Tetragonal ZnTl2SnAs4 from first principles

This crystal was built from ZnIn2SnP4 (I-42m; itself a constructed crystal) by replacing In by Tl, then replacing P by As.

Method
Structure relaxed by r2SCAN in our DFT code. Also run on that structure: MGGAC (VASP). Relaxed separately: PBEsol (our DFT code) and the machine-learned potential MACE-MPA-0.

Computing times, on virtual CPUs of a shared AMD EPYC server
Method | k-points | One run
r2SCAN (our DFT code) | 10×10×10 | 4 min on 1 CPU
PBEsol (our DFT code) | 10×10×10 | 2.6 min on 1 CPU
MGGAC (VASP) | 10×10×10 | not given
r2SCAN+SOC (our DFT code) | 10×10×10 | 2.1 min on 4 CPUs
HSE06 (our DFT code) | 10×10×10 | 2.1 min on 16 CPUs
HISS (our DFT code) | 10×10×10 | 2 min on 16 CPUs
MACE-MPA-0 | n/a | under 1 s on 1 CPU
One run is the wall time to compute the 8-atom cell from scratch, at fixed geometry with those k-points, plus any analysis of its bands, orbitals and charges, which differs between methods.

Spin-orbit coupling is left out of the properties listed below, though the crystal holds Tl. MGGAC is a meta-GGA whose exchange comes from a model hole and depends on the kinetic energy density alone.

Structure
Tetragonal, I-42m (No. 121), with a = 6.046 Å, c = 12.200 Å
As 8i (0.261, 0.261, 0.3842)
Zn 2a (0, 0, 0)
Tl 4d (0, 1/2, 1/4)
Sn 2b (0, 0, 1/2)

Tl has 4 As at 2.69 Å; Zn has 4 As at 2.49 Å; Sn has 4 As at 2.64 Å.

Properties
Property | Method and value
Band gap (eV) | r2SCAN gives 0.00, PBEsol gives 0.00, MGGAC gives 0.12
Formation energy (eV/atom) | r2SCAN gives −0.096, PBEsol gives 0.011, MACE-MPA-0 gives −0.020
Volume per atom (Å³) | r2SCAN gives 27.87, PBEsol gives 27.51, MACE-MPA-0 gives 28.71
Bulk modulus (GPa) | PBEsol gives 53, MACE-MPA-0 gives 51
Shear modulus (GPa) | PBEsol gives 25, MACE-MPA-0 gives 16
Debye temperature from elasticity (K) | PBEsol gives 213, MACE-MPA-0 gives 174
Highest TO phonon at Γ (cm⁻¹) | r2SCAN gives 216, PBEsol gives 218, MACE-MPA-0 gives 195

It has no band gap in r2SCAN. It has none in HSE06 or HISS either.

Stability
At 0 K, r2SCAN finds no imaginary vibration at the zone centre.